Relaxed structures from a DFT study of the gas-phase ligand exchange Ta(CH3)3Cl2 + Si2H6 → TaH(CH3)3Cl + SiH3SiH2Cl

They can include metastable forms and fragments. Learned potentials proposed many of the starting structures.

The reactants' complex (3 C, 2 Cl, 15 H, 2 Si and 1 Ta atoms, singlet), relaxed in ωB97X-D3(BJ):
23
pbc="F F F"
Ta 0.911 0.127 1.227
C 2.992 0.342 1.672
H 3.282 1.397 1.522
H 3.57 -0.266 0.955
H 3.252 0.038 2.696
C -0.375 1.786 1.657
H -0.584 2.413 0.779
H -1.325 1.453 2.104
H 0.156 2.395 2.413
C 0.247 -1.757 0.45
H 0.226 -1.792 -0.649
H 0.967 -2.516 0.811
H -0.746 -2.026 0.845
Cl 1.346 0.94 -0.911
Cl 0.487 -0.678 3.366
Si -1.361 -1.001 -3.129
H -1.805 -0.643 -4.503
H -1.892 -2.351 -2.798
H 0.123 -1.051 -3.101
Si -2.21 0.547 -1.61
H -1.89 0.144 -0.215
H -3.693 0.585 -1.736
H -1.677 1.913 -1.846
